Relaxed structures from a DFT study of Si substituting for Sc at the coincidence interface of Al3Sc(111) with O-terminated α-quartz SiO2(0001)

They can include metastable forms and reference structures, such as a clean host or a free molecule. Learned potentials proposed many of the starting structures, and made any amorphous part.

A periodic cell (Al81Sc26Si), relaxed in r2SCAN:
108
Lattice="12.2598 0 0 0 12.2598 0 0 0 12.2598" pbc="T T T"
Al 1.985 1.991 0.015
Al 6.114 2.046 0.015
Al 10.248 1.99 0.015
Sc 4.071 4.079 0.015
Sc 8.16 4.078 0.015
Sc 12.246 4.118 0.015
Al 2.037 6.124 0.015
Al 6.115 6.124 0.015
Al 10.193 6.124 0.015
Sc 12.243 8.131 0.016
Sc 4.069 8.17 0.015
Sc 8.158 8.169 0.015
Al 6.115 10.202 0.015
Al 1.981 10.258 0.015
Al 10.246 10.258 0.015
Sc 4.11 12.254 0.015
Sc 8.119 12.254 0.016
Si 12.253 12.256 0.005
Al 12.244 1.99 2.011
Al 12.243 10.26 2.01
Al 1.98 12.255 2.007
Al 10.252 12.253 2.008
Al 4.065 2.03 2.051
Al 8.166 2.03 2.051
Al 2.022 4.073 2.051
Al 6.115 4.08 2.058
Al 10.21 4.072 2.051
Al 4.072 6.125 2.059
Al 8.157 6.124 2.058
Al 12.244 6.123 2.067
Al 2.021 8.176 2.051
Al 6.115 8.168 2.058
Al 10.208 8.175 2.051
Al 4.064 10.219 2.051
Al 8.166 10.218 2.051
Al 6.114 12.254 2.067
Al 2.022 2.031 4.095
Al 6.115 2.037 4.101
Al 10.209 2.029 4.093
Sc 4.065 4.074 4.096
Sc 8.165 4.073 4.095
Sc 12.244 4.078 4.1
Al 2.028 6.124 4.103
Al 6.115 6.124 4.097
Al 10.201 6.124 4.102
Sc 4.064 8.175 4.096
Sc 8.164 8.174 4.096
Sc 12.244 8.169 4.099
Al 2.021 10.218 4.094
Al 6.114 10.211 4.101
Al 10.208 10.218 4.093
Sc 4.069 12.255 4.099
Sc 8.161 12.254 4.1
Sc 12.246 12.253 4.139
Al 4.071 2.037 6.145
Al 8.159 2.037 6.145
Al 12.244 2.046 6.145
Al 2.028 4.081 6.145
Al 6.115 4.077 6.145
Al 10.202 4.08 6.145
Al 4.066 6.125 6.146
Al 8.163 6.124 6.145
Al 12.244 6.124 6.145
Al 2.027 8.168 6.145
Al 6.114 8.171 6.145
Al 10.202 8.167 6.145
Al 4.071 10.211 6.145
Al 8.158 10.211 6.145
Al 12.245 10.202 6.145
Al 2.036 12.254 6.146
Al 6.115 12.254 6.145
Al 10.193 12.254 6.144
Al 2.022 2.03 8.197
Al 6.115 2.038 8.189
Al 10.208 2.03 8.196
Sc 4.065 4.074 8.195
Sc 8.165 4.074 8.194
Sc 12.245 4.079 8.191
Al 2.028 6.124 8.188
Al 6.115 6.124 8.193
Al 10.201 6.124 8.187
Sc 4.065 8.175 8.195
Sc 8.164 8.174 8.194
Sc 12.245 8.17 8.191
Al 2.02 10.218 8.197
Al 6.115 10.211 8.189
Al 10.207 10.217 8.195
Sc 4.069 12.254 8.19
Sc 8.16 12.253 8.191
Sc 12.243 12.255 8.151
Al 4.064 2.031 10.239
Al 8.166 2.029 10.239
Al 2.022 4.072 10.239
Al 6.114 4.08 10.232
Al 10.208 4.072 10.239
Al 4.073 6.124 10.232
Al 8.157 6.124 10.231
Al 12.245 6.125 10.224
Al 2.02 8.176 10.239
Al 6.114 8.168 10.233
Al 10.207 8.175 10.24
Al 4.064 10.218 10.239
Al 8.165 10.218 10.239
Al 6.116 12.254 10.224
Al 12.246 1.99 10.279
Al 12.245 10.257 10.278
Al 1.98 12.255 10.28
Al 10.249 12.252 10.283

A periodic cell (Al60O48Sc19Si21), relaxed in r2SCAN with the first 24 atoms held:
148
Lattice="8.6688 5.0049 0 -8.6688 5.0049 0 -0.9895 0.6145 26.0755" pbc="T T T"
Si -1.861 3.516 21.544
Si -6.321 6.066 21.567
Si 2.376 6.011 21.687
Si -1.43 8.113 21.749
O 2.099 2.583 21.96
O -2.145 4.993 22.058
O 1.904 7.372 22.425
O -1.345 9.436 22.685
O -1.459 2.54 22.798
O 2.559 5.065 23.048
O -6.461 5.19 22.994
O -0.917 7.055 22.97
Al 2.22 3.282 23.623
Al -2.137 5.674 23.707
Al 2.312 8.431 23.849
Sc 6.624 5.895 24.072
Al -0.446 3.307 24.202
Sc 0.767 5.935 24.161
Al -0.732 8.459 24.285
Al -3.807 3.241 24.42
Al 3.835 5.717 24.376
Sc -4.898 5.806 24.434
Al -7.719 5.936 24.428
Al -3.647 8.241 24.405
Sc -1.098 3.572 0.397
Al 3.299 6.006 0.428
Sc 1.791 8.465 0.435
Al 0.319 1.04 0.503
Al 1.813 3.571 0.495
Al 0.339 6.021 0.492
Al -1.135 8.551 0.476
Al -3.991 3.518 0.633
Sc 4.646 3.475 0.635
Al -5.433 5.982 0.585
Al -2.557 6.049 0.617
Al 6.152 6.004 0.574
Al -1.115 1.838 2.862
Sc 1.768 1.835 2.867
Al -5.477 4.315 2.891
Al -2.553 4.312 2.898
Al 0.312 4.331 2.852
Al 3.191 4.338 2.883
Al 6.106 4.332 2.917
Al -4.008 6.813 2.922
Sc -1.113 6.846 2.874
Al 1.764 6.828 2.859
Sc 4.648 6.815 2.92
Al 0.326 9.345 2.86
Al 0.292 2.645 5.232
Al 3.177 2.639 5.236
Al -6.923 5.148 5.236
Sc -4.033 5.141 5.249
Al -1.142 5.146 5.245
Sc 1.744 5.148 5.226
Sc 7.532 5.146 5.231
Al -2.572 7.636 5.244
Al 0.319 7.646 5.225
Al -2.58 2.649 5.261
Al 4.635 5.147 5.264
Al 3.195 7.646 5.272
Al 0.231 0.93 7.617
Sc 4.601 3.427 7.571
Sc -1.161 3.46 7.601
Al 1.701 3.481 7.588
Al -5.491 5.938 7.598
Al -2.635 5.915 7.627
Al 0.311 5.944 7.617
Al 6.016 5.974 7.642
Al -1.146 8.43 7.559
Sc 1.729 8.468 7.605
Al -4.047 3.421 7.689
Al 3.205 5.982 7.654
Al 6.134 4.255 9.795
Sc 1.684 1.821 9.867
Al 3.174 4.286 9.91
Sc -1.158 6.745 9.932
Al -1.333 1.717 10.013
Al -5.475 4.209 9.986
Al -4.069 6.764 9.987
Al 1.727 6.798 10.047
Al 0.276 9.294 10.029
Al -2.635 4.155 10.079
Al 0.234 4.262 10.084
Si 3.003 5.659 11.93
Al 5.458 5.485 12.032
Al -6.968 5.435 12.114
Al -2.509 7.815 12.098
Al 2.265 3.263 12.433
Sc -4.118 5.029 12.442
Al -0.039 6.746 12.561
Al 2.621 7.984 12.574
Sc -0.697 2.062 12.795
O 0.687 3.452 13.333
O -3.323 6.727 13.338
O -8.386 5.383 13.412
O 6.055 6.464 13.531
O -4.568 3.24 13.619
O 1.109 7.924 13.675
O 3.213 3.126 13.934
O -0.501 5.699 13.894
Si 0.239 4.458 14.541
Si 4.848 7.068 14.481
Si -4.295 7.254 14.539
Si 0.487 9.205 14.521
O 3.856 5.908 15.028
O -4.858 5.855 15.178
O -0.897 8.69 15.151
O -0.764 3.4 15.298
O 1.415 4.912 15.525
O -3.401 7.998 15.648
O -7.258 4.848 15.679
O -3.214 2.756 15.799
Si 2.743 5.553 16.157
Si -5.942 5.537 16.337
Si -2.01 8.448 16.299
Si -1.869 3.295 16.483
O 2.34 6.96 16.866
O 6.376 4.857 17.022
O -2.135 4.769 17.051
O -6.224 6.916 17.145
O 3.272 4.476 17.249
O -5.353 4.429 17.343
O -1.5 7.329 17.35
O -1.387 2.252 17.622
Si 2.864 8.018 17.968
Si 2.822 3.173 18.109
Si -1.664 5.903 18.097
Si 7.036 5.753 18.187
O -0.239 10.052 18.575
O -0.239 5.464 18.701
O 4.168 7.392 18.664
O 1.507 3.523 18.968
O 1.694 8.275 19.047
O -4.626 7.815 19.11
O -2.785 5.968 19.249
O 6.045 5.774 19.474
Si 0.585 9.242 19.702
Si 0.446 4.441 19.755
Si 4.858 6.762 19.968
Si -3.788 6.867 20.131
O -0.663 3.495 20.44
O -0.395 8.254 20.526
O -7.396 5.383 20.593
O 3.735 5.979 20.833
O -3.203 2.92 20.872
O 1.161 5.381 20.862
O -4.825 5.911 20.938
O -2.891 7.771 21.151

A periodic cell (Al60O48Sc19Si21), relaxed in r2SCAN with the first 24 atoms held:
148
Lattice="8.6688 5.0049 0 -8.6688 5.0049 0 -0.9895 0.6145 26.0755" pbc="T T T"
Si -1.861 3.516 21.544
Si -6.321 6.066 21.567
Si 2.376 6.011 21.687
Si -1.43 8.113 21.749
O 2.099 2.583 21.96
O -2.145 4.993 22.058
O 1.904 7.372 22.425
O -1.345 9.436 22.685
O -1.459 2.54 22.798
O 2.559 5.065 23.048
O -6.461 5.19 22.994
O -0.917 7.055 22.97
Al 2.22 3.282 23.623
Al -2.137 5.674 23.707
Al 2.312 8.431 23.849
Sc 6.624 5.895 24.072
Al -0.446 3.307 24.202
Sc 0.767 5.935 24.161
Al -0.732 8.459 24.285
Al -3.807 3.241 24.42
Al 3.835 5.717 24.376
Sc -4.898 5.806 24.434
Al -7.719 5.936 24.428
Al -3.647 8.241 24.405
Sc -1.083 3.616 0.397
Al 3.317 6.05 0.421
Sc 1.808 8.505 0.44
Al 0.337 1.086 0.504
Al 1.831 3.614 0.496
Al 0.357 6.061 0.496
Al -1.118 8.592 0.475
Sc 4.669 3.524 0.643
Al -3.969 3.563 0.635
Al -5.421 6.036 0.576
Al 6.174 6.043 0.571
Al -2.544 6.089 0.619
Al -1.081 1.914 2.858
Sc 1.796 1.911 2.873
Al -5.445 4.389 2.891
Al -2.52 4.383 2.903
Al 0.344 4.404 2.865
Al 3.221 4.414 2.885
Al 6.135 4.41 2.921
Al -3.981 6.887 2.921
Sc -1.086 6.921 2.874
Al 1.797 6.899 2.857
Sc 4.684 6.888 2.907
Al 0.358 9.417 2.86
Al 3.23 2.746 5.231
Sc -3.996 5.239 5.243
Al -6.879 5.258 5.231
Sc 1.805 5.265 5.247
Sc 7.573 5.253 5.237
Al -2.539 7.748 5.235
Al 3.241 7.741 5.247
Al 0.356 7.757 5.21
Al -2.52 2.757 5.276
Al 0.333 2.761 5.255
Al -1.094 5.238 5.261
Al 4.686 5.267 5.266
Al 1.791 3.59 7.55
Al 0.322 1.048 7.591
Al -4.02 3.547 7.592
Sc 4.65 3.603 7.593
Al -5.429 6.076 7.597
Al -2.58 6.1 7.566
Al 0.347 6.095 7.568
Al 6.116 6.068 7.626
Al -1.096 8.563 7.553
Sc 1.795 8.573 7.584
Al 3.228 6.083 7.704
Sc -1.106 3.584 7.77
Al -3.006 4.684 9.824
Sc 1.746 2.029 9.859
Al 6.213 4.332 9.858
Al 0.733 4.633 9.887
Sc -1.068 6.804 9.905
Al 0.318 9.312 9.885
Al -1.066 1.546 9.998
Al -5.554 4.5 10.047
Al -4.075 7.019 9.992
Sc 4.764 6.992 10.036
Al 1.858 6.973 10.218
Al 3.344 4.502 10.283
Si -1.228 3.766 11.079
Al -7.305 5.48 12.008
Al -2.491 7.433 12.177
Al 5.342 4.917 12.292
Al 2.309 2.951 12.471
Al 0.079 6.812 12.546
Al 2.573 8.23 12.497
Sc -0.962 2.091 13.129
O -8.559 5.367 13.413
O 0.838 3.236 13.494
O -3.133 6.431 13.45
O -4.802 2.893 13.571
O 5.806 6.153 13.601
O 1.086 7.994 13.669
O 3.454 3.045 13.776
O -0.149 5.644 13.811
Si 4.612 6.867 14.507
Si -4.209 7.009 14.472
Si 0.365 9.194 14.532
Si 0.286 4.333 14.553
O -0.997 3.36 15.061
O 3.631 5.703 15.065
O -5.061 5.774 15.105
O -1.001 8.588 15.118
O -7.452 4.88 15.716
O -3.465 7.765 15.716
O -3.368 2.613 15.765
O 1.257 4.656 15.789
Si 2.608 5.403 16.282
Si -6.062 5.489 16.317
Si -2.077 8.292 16.301
Si -2.002 3.194 16.373
O -2.167 4.646 17.023
O 6.322 4.694 17.047
O 2.237 6.835 16.95
O -6.279 6.834 17.196
O -5.453 4.329 17.252
O -1.479 7.195 17.334
O -1.408 2.125 17.434
O 3.26 4.394 17.357
Si 2.807 7.956 17.967
Si 7.006 5.675 18.127
Si -1.661 5.772 18.078
Si 2.821 3.061 18.166
O -0.254 10.032 18.559
O -0.224 5.334 18.657
O 4.147 7.391 18.651
O 1.537 3.417 19.07
O -4.591 7.691 19.107
O 1.683 8.263 19.079
O -2.754 5.852 19.264
O 6.037 5.788 19.426
Si 0.577 9.25 19.702
Si 0.469 4.385 19.773
Si 4.853 6.765 19.949
Si -3.751 6.772 20.143
O -0.654 3.466 20.462
O -0.397 8.265 20.533
O -7.398 5.398 20.581
O 1.164 5.381 20.849
O 3.738 5.985 20.834
O -3.196 2.917 20.856
O -4.813 5.866 20.976
O -2.872 7.721 21.138

A periodic cell (Al60O48Sc20Si20), relaxed in r2SCAN with the first 24 atoms held:
148
Lattice="8.6688 5.0049 0 -8.6688 5.0049 0 -0.9895 0.6145 26.0755" pbc="T T T"
Si -1.861 3.516 21.544
Si -6.321 6.066 21.567
Si 2.376 6.011 21.687
Si -1.43 8.113 21.749
O 2.099 2.583 21.96
O -2.145 4.993 22.058
O 1.904 7.372 22.425
O -1.345 9.436 22.685
O -1.459 2.54 22.798
O 2.559 5.065 23.048
O -6.461 5.19 22.994
O -0.917 7.055 22.97
Al 2.22 3.282 23.623
Al -2.137 5.674 23.707
Al 2.312 8.431 23.849
Sc 6.624 5.895 24.072
Al -0.446 3.307 24.202
Sc 0.767 5.935 24.161
Al -0.732 8.459 24.285
Al -3.807 3.241 24.42
Al 3.835 5.717 24.376
Sc -4.898 5.806 24.434
Al -7.719 5.936 24.428
Al -3.647 8.241 24.405
Sc -1.083 3.613 0.385
Al 3.315 6.045 0.421
Sc 1.809 8.5 0.441
Al 0.337 1.081 0.505
Al 1.83 3.609 0.496
Al 0.355 6.057 0.494
Al -1.118 8.588 0.476
Sc 4.667 3.522 0.647
Al -3.971 3.558 0.632
Al -5.421 6.029 0.576
Al 6.173 6.039 0.57
Al -2.544 6.086 0.617
Al -1.081 1.903 2.851
Sc 1.804 1.899 2.872
Al -5.445 4.38 2.891
Al -2.519 4.374 2.887
Al 0.344 4.396 2.854
Al 3.218 4.405 2.895
Al 6.135 4.403 2.925
Al -3.98 6.883 2.927
Sc -1.086 6.918 2.872
Al 1.793 6.889 2.866
Sc 4.675 6.876 2.899
Al 0.357 9.409 2.867
Al -2.539 2.733 5.229
Al 0.351 2.736 5.22
Al -6.88 5.238 5.246
Sc -3.991 5.224 5.238
Al -1.097 5.242 5.228
Sc 7.576 5.247 5.242
Al -2.547 7.74 5.248
Al 0.355 7.743 5.229
Al 3.23 2.735 5.257
Sc 1.785 5.242 5.262
Al 4.678 5.242 5.273
Al 3.229 7.726 5.255
Al 0.318 1.043 7.614
Al -4.007 3.545 7.581
Sc -1.084 3.547 7.554
Al 1.786 3.59 7.619
Sc 4.654 3.571 7.641
Al -5.427 6.052 7.596
Al -2.571 6.063 7.57
Al 0.345 6.058 7.633
Al 6.107 6.073 7.604
Al -1.099 8.564 7.564
Sc 1.792 8.559 7.632
Al 3.225 6.067 7.652
Al -2.583 4.382 9.75
Sc 1.766 1.957 9.896
Al 6.217 4.476 9.865
Sc -1.132 6.903 9.923
Al 0.294 9.428 9.941
Al -3.991 6.862 10.041
Sc 4.644 6.93 9.992
Al -1.134 1.997 10.126
Al 0.267 4.428 10.117
Al -5.389 4.459 10.056
Al 3.211 4.436 10.21
Al 1.763 6.884 10.175
Al -7.082 5.369 12.059
Al 5.198 5.226 12.21
Al -2.484 7.886 12.161
Sc -2.293 5.128 12.356
Al 0.117 6.827 12.444
Al 2.276 2.93 12.454
Al 2.713 8.088 12.471
Sc -0.871 1.87 13.034
O 0.743 3.235 13.41
O -8.426 5.231 13.424
O -3.183 6.622 13.395
O -0.517 5.486 13.583
O -4.698 3.043 13.688
O 5.879 6.225 13.668
O 1.122 7.771 13.721
O 3.301 3.028 13.875
Si 0.174 4.315 14.462
Si -4.251 7.112 14.524
Si 0.488 9.056 14.537
Si 4.682 6.928 14.564
O 3.655 5.758 15.027
O -1 3.331 15.104
O -4.888 5.778 15.196
O -0.908 8.56 15.165
O 1.181 4.899 15.55
O -7.281 4.745 15.683
O -3.421 7.889 15.672
O -3.346 2.593 15.889
Si 2.57 5.457 16.185
Si -5.963 5.434 16.339
Si -2.03 8.345 16.313
Si -1.968 3.189 16.442
O 2.244 6.859 16.931
O -2.138 4.669 17.026
O 6.365 4.752 17.042
O 3.125 4.345 17.21
O -6.288 6.782 17.186
O -5.359 4.316 17.323
O -1.503 7.223 17.352
O -1.349 2.157 17.523
Si 2.843 7.931 17.987
Si 2.785 3.048 18.12
Si -1.662 5.797 18.092
Si 7.05 5.685 18.166
O -0.219 10 18.556
O -0.223 5.358 18.665
O 4.159 7.299 18.653
O 1.515 3.411 19.038
O -4.599 7.736 19.056
O 1.717 8.241 19.096
O -2.774 5.874 19.253
O 6.078 5.764 19.466
Si 0.6 9.225 19.714
Si 0.467 4.387 19.767
Si 4.875 6.731 19.972
Si -3.768 6.814 20.116
O -0.655 3.472 20.457
O -0.385 8.247 20.536
O -7.396 5.387 20.585
O -3.191 2.918 20.842
O 1.181 5.377 20.83
O -4.825 5.897 20.938
O 3.757 5.966 20.86
O -2.873 7.747 21.111

A periodic cell (Al60O48Sc19Si21), relaxed in r2SCAN with the first 24 atoms held:
148
Lattice="8.6688 5.0049 0 -8.6688 5.0049 0 -0.9895 0.6145 26.0755" pbc="T T T"
Si -1.861 3.516 21.544
Si -6.321 6.066 21.567
Si 2.376 6.011 21.687
Si -1.43 8.113 21.749
O 2.099 2.583 21.96
O -2.145 4.993 22.058
O 1.904 7.372 22.425
O -1.345 9.436 22.685
O -1.459 2.54 22.798
O 2.559 5.065 23.048
O -6.461 5.19 22.994
O -0.917 7.055 22.97
Al 2.22 3.282 23.623
Al -2.137 5.674 23.707
Al 2.312 8.431 23.849
Sc 6.624 5.895 24.072
Al -0.446 3.307 24.202
Sc 0.767 5.935 24.161
Al -0.732 8.459 24.285
Al -3.807 3.241 24.42
Al 3.835 5.717 24.376
Sc -4.898 5.806 24.434
Al -7.719 5.936 24.428
Al -3.647 8.241 24.405
Sc -1.075 3.561 0.407
Al 3.32 5.991 0.439
Sc 1.818 8.452 0.446
Al 0.346 1.03 0.519
Al 1.838 3.555 0.508
Al 0.363 6.007 0.505
Al -1.111 8.537 0.487
Al -3.963 3.51 0.639
Al -5.411 5.973 0.595
Al -2.529 6.037 0.621
Al 6.179 5.992 0.577
Sc 4.675 3.467 0.656
Al -1.062 1.811 2.874
Sc 1.82 1.808 2.896
Al -5.427 4.291 2.907
Al -2.507 4.289 2.905
Al 0.371 4.31 2.872
Al 3.24 4.313 2.919
Al 6.153 4.315 2.938
Al -3.963 6.794 2.945
Sc -1.069 6.825 2.894
Al 1.811 6.802 2.884
Sc 4.696 6.789 2.917
Al 0.378 9.315 2.886
Al -2.505 2.607 5.257
Al 0.38 2.61 5.258
Al 3.255 2.607 5.282
Al -6.853 5.111 5.266
Sc -3.965 5.099 5.271
Al -1.063 5.107 5.253
Sc 1.822 5.113 5.292
Al 4.706 5.121 5.296
Sc 7.603 5.116 5.26
Al -2.518 7.625 5.265
Al 0.375 7.614 5.26
Al 3.242 7.606 5.26
Al 0.383 0.893 7.628
Al -3.983 3.344 7.581
Sc -1.049 3.404 7.598
Al -5.388 5.897 7.647
Al -2.509 5.948 7.568
Al 0.399 5.895 7.649
Al 6.155 5.901 7.648
Al -1.072 8.426 7.627
Al 1.824 3.397 7.665
Sc 4.689 3.414 7.669
Al 3.269 5.917 7.71
Sc 1.805 8.397 7.66
Al -2.729 4.348 9.697
Sc -1.057 6.653 9.927
Al -1.021 1.581 9.966
Sc 1.877 1.665 10.025
Al -5.424 4.22 9.968
Al 6.21 4.228 10.022
Al -3.948 6.756 10.049
Al 0.464 4.195 10.114
Al 3.29 4.295 10.149
Sc 4.765 6.781 10.099
Al 0.336 9.201 10.075
Al 1.825 6.696 10.246
Si -1.618 3.438 11.644
Al -2.32 7.476 12.179
Sc -3.823 4.794 12.328
Al 2.374 8.388 12.289
Al 0.179 1.85 12.438
Al 2.489 3 12.357
Al 4.882 4.566 12.457
Al 0.18 6.861 12.538
O 5.164 6.096 13.224
O -0.367 0.608 13.518
O 1.088 3.132 13.537
O -4.896 3.286 13.466
O -3.182 6.406 13.464
O 0.994 8.334 13.489
O 3.772 3.396 13.622
O 0.158 5.606 13.712
Si 4.449 7.034 14.307
Si 0.185 9.447 14.431
Si 0.399 4.269 14.519
Si -4.193 7.179 14.477
O -5.266 6.066 14.94
O -0.896 3.507 15.099
O 3.383 6.065 15.054
O -0.965 8.534 15.12
O -3.305 2.704 15.459
O -7.576 5.088 15.619
O -3.424 7.778 15.735
O 1.312 4.621 15.803
Si -2.002 3.256 16.234
Si -6.172 5.61 16.218
Si 2.549 5.508 16.317
Si -2.015 8.303 16.32
O -5.531 4.339 16.99
O -2.282 4.668 16.979
O 6.338 4.706 17.018
O 2.099 6.837 17.123
O -6.241 6.889 17.204
O -1.52 2.175 17.346
O 3.322 4.468 17.303
O -1.481 7.19 17.354
Si 2.753 8.077 17.923
Si 2.857 3.15 18.142
Si -1.713 5.744 18.051
Si 6.944 5.753 18.078
O -0.287 5.296 18.645
O 4.113 7.586 18.634
O -0.319 10.162 18.589
O 1.569 3.5 19.041
O 1.682 8.494 19.038
O -4.571 7.765 19.101
O -2.799 5.855 19.242
O 5.93 5.853 19.338
Si 0.515 9.359 19.708
Si 0.456 4.399 19.768
Si 4.796 6.857 19.898
Si -3.764 6.798 20.123
O -0.641 3.455 20.471
O -0.414 8.303 20.514
O -7.479 5.471 20.637
O 3.693 6.043 20.77
O -3.203 2.935 20.859
O 1.141 5.397 20.856
O -4.839 5.874 20.926
O -2.872 7.708 21.143

A periodic cell (Al60O48Sc20Si20), relaxed in r2SCAN with the first 24 atoms held:
148
Lattice="8.6688 5.0049 0 -8.6688 5.0049 0 -0.9895 0.6145 26.0755" pbc="T T T"
Si -1.861 3.516 21.544
Si -6.321 6.066 21.567
Si 2.376 6.011 21.687
Si -1.43 8.113 21.749
O 2.099 2.583 21.96
O -2.145 4.993 22.058
O 1.904 7.372 22.425
O -1.345 9.436 22.685
O -1.459 2.54 22.798
O 2.559 5.065 23.048
O -6.461 5.19 22.994
O -0.917 7.055 22.97
Al 2.22 3.282 23.623
Al -2.137 5.674 23.707
Al 2.312 8.431 23.849
Sc 6.624 5.895 24.072
Al -0.446 3.307 24.202
Sc 0.767 5.935 24.161
Al -0.732 8.459 24.285
Al -3.807 3.241 24.42
Al 3.835 5.717 24.376
Sc -4.898 5.806 24.434
Al -7.719 5.936 24.428
Al -3.647 8.241 24.405
Sc -1.07 3.583 0.398
Al 3.326 6.013 0.428
Sc 1.823 8.471 0.437
Al 0.35 1.05 0.509
Al 1.846 3.577 0.494
Al 0.371 6.027 0.496
Al -1.106 8.557 0.478
Al -3.957 3.531 0.637
Sc 4.682 3.488 0.648
Al -5.406 5.995 0.585
Al 6.185 6.011 0.571
Al -2.526 6.057 0.614
Sc 1.825 1.847 2.877
Al -1.057 1.853 2.861
Al -5.417 4.328 2.898
Al -2.498 4.324 2.897
Al 0.372 4.346 2.861
Al 6.158 4.346 2.926
Al 3.247 4.352 2.897
Al -3.954 6.83 2.934
Al 1.824 6.84 2.866
Sc 4.707 6.825 2.911
Sc -1.059 6.861 2.876
Al 0.384 9.356 2.861
Al 0.381 2.666 5.238
Al 3.274 2.66 5.248
Al -6.844 5.161 5.231
Al -1.058 5.16 5.239
Sc 7.609 5.167 5.231
Al 0.392 7.673 5.223
Al -2.497 2.66 5.259
Sc -3.951 5.147 5.265
Sc 1.837 5.173 5.256
Al 4.723 5.165 5.279
Al -2.501 7.656 5.261
Al 3.284 7.655 5.27
Al 0.349 0.959 7.589
Sc -1.054 3.493 7.613
Al 1.834 3.497 7.588
Sc 4.709 3.464 7.644
Al -2.543 5.949 7.617
Al -5.402 5.969 7.587
Al 0.385 5.989 7.573
Al 6.148 5.973 7.629
Al -1.066 8.486 7.577
Sc 1.828 8.467 7.602
Al -3.952 3.469 7.66
Al 3.296 5.987 7.676
Al -1.064 1.659 9.91
Sc 1.823 1.867 9.869
Al -5.449 4.296 9.941
Al 0.523 4.382 9.925
Sc -1.039 6.743 9.87
Al 0.357 9.284 9.944
Al 6.224 4.292 10.01
Al -3.959 6.746 9.976
Al -2.515 4.272 10.092
Sc 4.742 6.827 10.088
Al 3.322 4.347 10.153
Al 1.831 6.761 10.181
Al -7.232 5.442 12.114
Al -2.398 7.395 12.121
Sc -0.709 3.289 12.179
Al 2.385 2.959 12.368
Sc -4.199 4.827 12.427
Al 4.908 4.539 12.476
Al 0.061 6.632 12.487
Al 2.392 8.001 12.453
O -8.509 5.256 13.349
O -4.778 3.047 13.498
O -0.37 5.224 13.501
O 5.409 5.899 13.465
O -3.256 6.37 13.45
O 1.073 3.232 13.563
O 3.721 3.361 13.609
O 1.003 7.779 13.722
Si 4.558 6.86 14.412
Si -4.24 7.166 14.475
Si 0.329 9.133 14.464
Si 0.306 4.226 14.582
O -5.273 6.014 14.974
O 3.395 5.94 15.062
O -1.039 8.553 15.103
O -0.877 3.278 15.156
O -3.311 2.587 15.615
O -7.473 4.773 15.695
O -3.469 7.769 15.733
O 1.087 4.938 15.769
Si -1.983 3.141 16.337
Si -6.151 5.514 16.257
Si 2.483 5.54 16.318
Si -2.057 8.283 16.319
O -2.204 4.601 16.988
O -5.396 4.369 17.117
O 6.299 4.658 17.081
O 2.164 6.896 17.122
O 3.152 4.386 17.234
O -6.354 6.827 17.188
O -1.489 7.145 17.31
O -1.48 2.102 17.467
Si -1.692 5.719 18.049
Si 2.852 8.072 17.984
Si 2.786 3.075 18.126
Si 6.971 5.657 18.153
O 4.203 7.488 18.633
O -0.281 10.03 18.577
O -0.258 5.305 18.652
O -4.591 7.718 19.032
O 1.539 3.438 19.068
O 1.791 8.457 19.125
O -2.798 5.835 19.22
O 5.993 5.77 19.442
Si 0.57 9.301 19.737
Si 0.457 4.387 19.78
Si 4.843 6.795 19.94
Si -3.765 6.791 20.092
O -0.657 3.454 20.461
O -0.368 8.261 20.544
O -7.48 5.472 20.632
O 3.701 6.012 20.782
O -3.203 2.918 20.873
O 1.151 5.386 20.852
O -4.841 5.882 20.909
O -2.859 7.719 21.088
